Cs2SCl4IBr (I4mm)

This crystal was built from K2SCl4Br2 (I4/m; itself a constructed crystal) by replacing 50% of the Br by I in an ordered pattern, then replacing K by Cs.

Structure relaxed by r2SCAN in our DFT code. Also run on that structure: the hybrid HSE06 (our DFT code). Relaxed separately: PBEsol (our DFT code).

Computing times, on virtual CPUs of a shared Intel Xeon server
Method | k-points | One run
r2SCAN (our DFT code) | 5×5×5 | 4 min on 1 CPU
PBEsol (our DFT code) | 5×5×5 | 1.7 min on 1 CPU
r2SCAN+D3(BJ)-ATM+SOC (our DFT code) | 5×5×5 | 3.3 min on 2 CPUs
Hartree-Fock (VASP) | 3×3×3 | not given
HSE06 (our DFT code) | 3×3×3 | 3.2 min on 1 CPU
One run is the wall time to compute the 9-atom cell from scratch, at fixed geometry with those k-points, plus any analysis of its bands, orbitals and charges, which differs between methods.

Spin-orbit coupling is left out of the properties listed below, though the crystal holds I. The formation energy's elemental references include the Br2 molecule, the I2 molecule and the S8 molecule.

{"space_group": "I4mm (No. 107)", "abc_angstrom": [7.773, 7.773, 9.867], "angles": [90, 90, 90], "sites": [["S", "2a", 0, 0, 0.9996], ["Cl", "8c", 0.2868, 0.2868, 0.4981], ["Cs", "4b", 0, 0.5, 0.247], ["I", "2a", 0, 0, 0.2737], ["Br", "2a", 0, 0, 0.7402]]}

S has 1 Br at 2.56, 4 Cl at 2.34 and 1 I at 2.70 Å.

Property | r2SCAN | HSE06 | PBEsol
Band gap (eV) | 1.69 | 2.15 | 1.42
Formation energy (eV/atom) | −1.143 | n/a | −1.076
Volume per atom (Å³) | 33.12 | n/a | 31.30
Mean static permittivity | 8.6 | n/a | 9.4
Bulk modulus (GPa) | n/a | n/a | 11
Harmonic-mean electron mass (m_e) | 0.475 | n/a | 0.400

In r2SCAN the gap is indirect; the valence edge is mainly I p and Cl p. Hartree-Fock typically makes a semiconductor's gap 5.9 eV too wide. Hartree-Fock in the program VASP disagrees on the band gap, giving 6.73 eV. Local-orbital PBEsol+D3 in the program SIESTA has no result, as it relaxes the crystal to another structure.

At 0 K, r2SCAN finds no imaginary vibration at the zone centre.